Relaxed structures from a DFT study of the reaction SbCl3(g) → SbCl2* + Cl* (dissociative adsorption) at the two atoms of one dimer (bare Si and bare Si) on otherwise H-covered Si(001)-2×1

They can include metastable forms and reference structures, such as a clean host or a free molecule. Learned potentials proposed many of the starting structures, and made any amorphous part.

A slab (Cl3H46SbSi112), relaxed in r2SCAN+rVV10 with the first 64 atoms held:
162
Lattice="15.3748 0 0 0 15.3748 0 0 0 27.5" pbc="T T F"
H 1.922 0.789 6
H 5.766 0.789 6
H 9.609 0.789 6
H 13.453 0.789 6
H 1.922 3.055 6
H 5.766 3.055 6
H 9.609 3.055 6
H 13.453 3.055 6
H 1.922 4.633 6
H 5.766 4.633 6
H 9.609 4.633 6
H 13.453 4.633 6
H 1.922 6.899 6
H 5.766 6.899 6
H 9.609 6.899 6
H 13.453 6.899 6
H 1.922 8.476 6
H 5.766 8.476 6
H 9.609 8.476 6
H 13.453 8.476 6
H 1.922 10.742 6
H 5.766 10.742 6
H 9.609 10.742 6
H 13.453 10.742 6
H 1.922 12.32 6
H 5.766 12.32 6
H 9.609 12.32 6
H 13.453 12.32 6
H 1.922 14.586 6
H 5.766 14.586 6
H 9.609 14.586 6
H 13.453 14.586 6
Si 1.922 1.922 6.968
Si 5.766 1.922 6.968
Si 9.609 1.922 6.968
Si 13.453 1.922 6.968
Si 1.922 5.766 6.968
Si 5.766 5.766 6.968
Si 9.609 5.766 6.968
Si 13.453 5.766 6.968
Si 1.922 9.609 6.968
Si 5.766 9.609 6.968
Si 9.609 9.609 6.968
Si 13.453 9.609 6.968
Si 1.922 13.453 6.968
Si 5.766 13.453 6.968
Si 9.609 13.453 6.968
Si 13.453 13.453 6.968
Si 0 1.922 8.327
Si 3.844 1.922 8.327
Si 7.687 1.922 8.327
Si 11.531 1.922 8.327
Si 0 5.766 8.327
Si 3.844 5.766 8.327
Si 7.687 5.766 8.327
Si 11.531 5.766 8.327
Si 0 9.609 8.327
Si 3.844 9.609 8.327
Si 7.687 9.609 8.327
Si 11.531 9.609 8.327
Si 0 13.453 8.327
Si 3.844 13.453 8.327
Si 7.687 13.453 8.327
Si 11.531 13.453 8.327
Si 3.873 0 9.681
Si 7.652 0 9.682
Si 11.563 0 9.685
Si 15.339 0 9.686
Si 3.88 3.845 9.686
Si 7.654 3.843 9.682
Si 11.571 3.843 9.681
Si 15.346 3.844 9.685
Si 3.874 7.687 9.685
Si 7.648 7.687 9.684
Si 11.559 7.687 9.687
Si 15.343 7.687 9.686
Si 3.88 11.529 9.686
Si 7.653 11.532 9.682
Si 11.571 11.532 9.681
Si 15.345 11.531 9.685
Si 9.615 3.831 10.945
Si 9.615 11.544 10.945
Si 1.92 0 10.959
Si 9.606 0 10.955
Si 1.924 3.845 10.96
Si 1.921 7.687 10.963
Si 9.603 7.687 10.961
Si 1.924 11.53 10.96
Si 5.76 0 11.119
Si 13.45 0 11.131
Si 5.77 3.848 11.131
Si 13.456 3.841 11.128
Si 5.761 7.687 11.128
Si 13.45 7.687 11.126
Si 5.77 11.526 11.131
Si 13.456 11.534 11.128
Si 1.92 1.922 12.274
Si 9.603 1.919 12.271
Si 1.922 5.764 12.279
Si 9.569 5.752 12.264
Si 1.922 9.61 12.279
Si 9.568 9.623 12.263
Si 1.92 13.453 12.274
Si 9.603 13.455 12.271
Si 5.761 1.919 12.52
Si 13.451 1.923 12.536
Si 5.779 5.771 12.535
Si 13.467 5.768 12.529
Si 5.779 9.604 12.535
Si 13.467 9.607 12.529
Si 5.76 13.455 12.52
Si 13.451 13.452 12.536
Si 11.419 5.713 13.746
Si 11.418 9.661 13.745
Si 0.111 1.922 13.772
Si 3.734 1.921 13.766
Si 7.786 1.922 13.76
Si 11.412 1.92 13.768
Si 0.116 5.766 13.787
Si 3.744 5.764 13.763
Si 7.801 5.827 13.799
Si 7.801 9.548 13.798
Si 0.116 9.609 13.787
Si 3.744 9.611 13.763
Si 0.111 13.452 13.772
Si 3.734 13.453 13.766
Si 7.786 13.452 13.76
Si 11.412 13.455 13.768
Si 10.453 7.687 14.579
Si 0.719 0 14.99
Si 3.127 0 14.987
Si 8.392 0 14.982
Si 10.8 0 14.99
Si 0.726 3.839 14.997
Si 3.134 3.845 14.986
Si 10.76 3.826 14.993
Si 8.356 3.858 14.973
Si 0.748 7.687 14.997
Si 3.15 7.687 14.981
Si 0.726 11.536 14.997
Si 3.134 11.53 14.986
Si 8.356 11.517 14.973
Si 10.76 11.548 14.993
Si 8.203 7.687 15.247
H 0.184 0 16.383
H 3.664 0 16.38
H 7.855 0 16.375
H 11.336 0 16.383
H 0.2 3.828 16.393
H 3.672 3.842 16.379
H 7.841 3.836 16.375
H 11.299 3.847 16.383
H 0.253 7.687 16.4
H 3.683 7.688 16.375
H 0.2 11.546 16.393
H 3.672 11.533 16.379
H 7.84 11.538 16.374
H 11.299 11.527 16.383
Sb 11.883 7.693 17.05
Cl 13.367 5.909 17.406
Cl 13.376 9.47 17.407
Cl 10.802 7.693 19.12

A slab (Cl3H46SbSi112), relaxed in r2SCAN+rVV10 with the first 64 atoms held:
162
Lattice="15.3748 0 0 0 15.3748 0 0 0 27.5" pbc="T T F"
H 1.922 0.789 6
H 5.766 0.789 6
H 9.609 0.789 6
H 13.453 0.789 6
H 1.922 3.055 6
H 5.766 3.055 6
H 9.609 3.055 6
H 13.453 3.055 6
H 1.922 4.633 6
H 5.766 4.633 6
H 9.609 4.633 6
H 13.453 4.633 6
H 1.922 6.899 6
H 5.766 6.899 6
H 9.609 6.899 6
H 13.453 6.899 6
H 1.922 8.476 6
H 5.766 8.476 6
H 9.609 8.476 6
H 13.453 8.476 6
H 1.922 10.742 6
H 5.766 10.742 6
H 9.609 10.742 6
H 13.453 10.742 6
H 1.922 12.32 6
H 5.766 12.32 6
H 9.609 12.32 6
H 13.453 12.32 6
H 1.922 14.586 6
H 5.766 14.586 6
H 9.609 14.586 6
H 13.453 14.586 6
Si 1.922 1.922 6.968
Si 5.766 1.922 6.968
Si 9.609 1.922 6.968
Si 13.453 1.922 6.968
Si 1.922 5.766 6.968
Si 5.766 5.766 6.968
Si 9.609 5.766 6.968
Si 13.453 5.766 6.968
Si 1.922 9.609 6.968
Si 5.766 9.609 6.968
Si 9.609 9.609 6.968
Si 13.453 9.609 6.968
Si 1.922 13.453 6.968
Si 5.766 13.453 6.968
Si 9.609 13.453 6.968
Si 13.453 13.453 6.968
Si 0 1.922 8.327
Si 3.844 1.922 8.327
Si 7.687 1.922 8.327
Si 11.531 1.922 8.327
Si 0 5.766 8.327
Si 3.844 5.766 8.327
Si 7.687 5.766 8.327
Si 11.531 5.766 8.327
Si 0 9.609 8.327
Si 3.844 9.609 8.327
Si 7.687 9.609 8.327
Si 11.531 9.609 8.327
Si 0 13.453 8.327
Si 3.844 13.453 8.327
Si 7.687 13.453 8.327
Si 11.531 13.453 8.327
Si 3.874 0 9.684
Si 7.65 -0.001 9.682
Si 11.562 0 9.685
Si 15.341 -0.001 9.685
Si 3.884 3.845 9.686
Si 7.658 3.845 9.684
Si 11.573 3.842 9.678
Si 15.346 3.844 9.684
Si 3.878 7.687 9.686
Si 7.65 7.686 9.686
Si 11.555 7.687 9.688
Si 15.342 7.687 9.686
Si 3.878 11.53 9.687
Si 7.65 11.534 9.678
Si 11.571 11.533 9.678
Si 15.343 11.531 9.685
Si 9.622 3.839 10.947
Si 9.611 11.55 10.934
Si 9.605 0 10.954
Si 1.927 3.841 10.957
Si 1.921 7.689 10.961
Si 9.601 7.691 10.969
Si 1.922 11.529 10.961
Si 1.92 15.373 10.96
Si 5.761 0 11.124
Si 5.774 3.848 11.132
Si 13.456 3.84 11.126
Si 5.763 7.686 11.133
Si 13.448 7.689 11.125
Si 5.768 11.528 11.13
Si 13.454 11.531 11.128
Si 13.451 15.37 11.127
Si 1.921 1.921 12.276
Si 9.601 1.921 12.264
Si 1.931 5.763 12.271
Si 9.578 5.758 12.281
Si 1.917 9.608 12.282
Si 9.571 9.637 12.254
Si 1.919 13.451 12.277
Si 9.603 13.455 12.269
Si 5.764 1.921 12.526
Si 13.453 1.919 12.527
Si 5.785 5.766 12.541
Si 13.459 5.768 12.526
Si 5.777 9.608 12.537
Si 13.455 9.605 12.532
Si 13.449 13.449 12.535
Si 5.761 13.454 12.524
Si 11.409 9.657 13.745
Si 0.108 1.918 13.771
Si 3.734 1.92 13.77
Si 7.794 1.926 13.765
Si 11.414 1.909 13.75
Si 11.432 5.722 13.784
Si 0.118 5.761 13.767
Si 3.746 5.759 13.764
Si 7.806 5.814 13.813
Si 0.106 9.61 13.786
Si 3.74 9.612 13.764
Si 7.802 9.565 13.791
Si 0.107 13.449 13.772
Si 11.411 13.447 13.768
Si 3.732 13.45 13.768
Si 7.79 13.451 13.762
Si 10.436 7.701 14.546
Si 8.397 -0.001 14.981
Si 0.722 3.839 14.989
Si 3.132 3.843 14.991
Si 10.78 3.805 14.989
Si 8.374 3.851 14.995
Si 0.756 7.682 14.974
Si 3.157 7.684 14.98
Si 0.718 11.532 15.002
Si 3.127 11.529 14.991
Si 8.365 11.522 14.983
Si 10.77 11.541 15
Si 0.717 15.371 14.991
Si 3.126 15.372 14.989
Si 10.805 15.371 14.983
Si 8.231 7.698 15.207
H 0.181 0 16.384
H 3.661 -0.002 16.382
H 7.863 0.001 16.374
H 11.345 0.007 16.375
H 3.662 3.844 16.386
H 7.864 3.822 16.398
H 11.362 3.785 16.364
H 0.179 3.852 16.383
H 0.27 7.653 16.388
H 3.673 7.683 16.379
H 0.182 11.535 16.395
H 3.666 11.53 16.383
H 7.84 11.541 16.38
H 11.326 11.518 16.383
Cl 12.94 8.842 16.945
Sb 13.117 6.481 17.054
Cl 11.047 6.208 18.138
Cl 14.45 6.367 18.984

A slab (Cl3H46SbSi112), relaxed in r2SCAN+rVV10 with the first 64 atoms held:
162
Lattice="15.3748 0 0 0 15.3748 0 0 0 27.5" pbc="T T F"
H 1.922 0.789 6
H 5.766 0.789 6
H 9.609 0.789 6
H 13.453 0.789 6
H 1.922 3.055 6
H 5.766 3.055 6
H 9.609 3.055 6
H 13.453 3.055 6
H 1.922 4.633 6
H 5.766 4.633 6
H 9.609 4.633 6
H 13.453 4.633 6
H 1.922 6.899 6
H 5.766 6.899 6
H 9.609 6.899 6
H 13.453 6.899 6
H 1.922 8.476 6
H 5.766 8.476 6
H 9.609 8.476 6
H 13.453 8.476 6
H 1.922 10.742 6
H 5.766 10.742 6
H 9.609 10.742 6
H 13.453 10.742 6
H 1.922 12.32 6
H 5.766 12.32 6
H 9.609 12.32 6
H 13.453 12.32 6
H 1.922 14.586 6
H 5.766 14.586 6
H 9.609 14.586 6
H 13.453 14.586 6
Si 1.922 1.922 6.968
Si 5.766 1.922 6.968
Si 9.609 1.922 6.968
Si 13.453 1.922 6.968
Si 1.922 5.766 6.968
Si 5.766 5.766 6.968
Si 9.609 5.766 6.968
Si 13.453 5.766 6.968
Si 1.922 9.609 6.968
Si 5.766 9.609 6.968
Si 9.609 9.609 6.968
Si 13.453 9.609 6.968
Si 1.922 13.453 6.968
Si 5.766 13.453 6.968
Si 9.609 13.453 6.968
Si 13.453 13.453 6.968
Si 0 1.922 8.327
Si 3.844 1.922 8.327
Si 7.687 1.922 8.327
Si 11.531 1.922 8.327
Si 0 5.766 8.327
Si 3.844 5.766 8.327
Si 7.687 5.766 8.327
Si 11.531 5.766 8.327
Si 0 9.609 8.327
Si 3.844 9.609 8.327
Si 7.687 9.609 8.327
Si 11.531 9.609 8.327
Si 0 13.453 8.327
Si 3.844 13.453 8.327
Si 7.687 13.453 8.327
Si 11.531 13.453 8.327
Si 3.877 0 9.684
Si 7.654 0 9.685
Si 11.565 -0.001 9.683
Si 15.343 0 9.684
Si 3.879 3.845 9.687
Si 7.654 3.846 9.689
Si 11.565 3.845 9.684
Si 15.348 3.844 9.684
Si 3.876 7.687 9.687
Si 7.65 7.686 9.685
Si 11.562 7.687 9.684
Si 15.344 7.686 9.683
Si 3.877 11.53 9.685
Si 7.649 11.532 9.683
Si 11.561 11.532 9.681
Si 15.344 11.534 9.678
Si 1.923 0.003 10.959
Si 1.926 3.849 10.963
Si 9.612 3.844 10.961
Si 1.922 7.686 10.962
Si 9.605 7.68 10.957
Si 1.92 11.535 10.956
Si 9.603 11.534 10.953
Si 9.611 15.372 10.955
Si 5.765 0 11.127
Si 13.454 0.001 11.124
Si 13.456 3.839 11.119
Si 5.765 3.85 11.136
Si 5.764 7.681 11.135
Si 13.453 7.685 11.12
Si 5.765 11.528 11.132
Si 13.454 11.541 11.113
Si 1.924 1.925 12.276
Si 9.616 1.918 12.27
Si 1.929 5.768 12.286
Si 9.606 5.764 12.285
Si 1.913 9.614 12.269
Si 9.594 9.607 12.261
Si 1.921 13.455 12.274
Si 9.608 13.452 12.274
Si 5.764 1.922 12.529
Si 13.455 1.921 12.526
Si 13.46 5.759 12.517
Si 5.757 9.603 12.537
Si 13.46 9.619 12.5
Si 5.763 13.452 12.531
Si 13.454 13.454 12.525
Si 5.76 5.769 12.554
Si 11.427 9.635 13.719
Si 0.11 1.924 13.767
Si 3.733 1.928 13.773
Si 7.802 1.916 13.755
Si 11.426 1.923 13.766
Si 7.799 5.741 13.792
Si 11.436 5.745 13.762
Si 0.104 5.764 13.764
Si 3.729 5.777 13.803
Si 0.097 9.618 13.759
Si 3.719 9.612 13.768
Si 7.794 9.603 13.778
Si 0.108 13.456 13.767
Si 3.731 13.456 13.771
Si 7.796 13.451 13.769
Si 11.423 13.454 13.766
Si 10.87 7.708 14.93
Si 0.716 0.003 14.987
Si 3.124 0.004 14.989
Si 8.407 -0.001 14.985
Si 10.816 0.001 14.986
Si 0.711 3.846 14.99
Si 3.119 3.844 15.002
Si 8.413 3.815 15.005
Si 10.818 3.836 15.003
Si 0.68 7.695 14.977
Si 3.079 7.707 14.996
Si 8.451 7.672 14.977
Si 0.709 11.533 14.986
Si 3.118 11.534 14.987
Si 8.412 11.529 14.988
Si 10.82 11.528 14.982
H 0.178 0.002 16.38
H 3.658 0.001 16.383
H 7.871 0.005 16.378
H 0.167 3.844 16.38
H 3.642 3.825 16.399
H 7.869 3.756 16.387
H 11.374 3.836 16.387
H 0.142 7.698 16.369
H 3.551 7.765 16.406
H 0.172 11.531 16.379
H 3.654 11.529 16.381
H 7.883 11.525 16.386
H 11.366 11.506 16.37
H 11.351 15.373 16.379
Cl 11.752 7.829 16.815
Cl 5.83 6.075 16.904
Sb 7.583 7.584 17.452
Cl 9.104 5.918 18.153
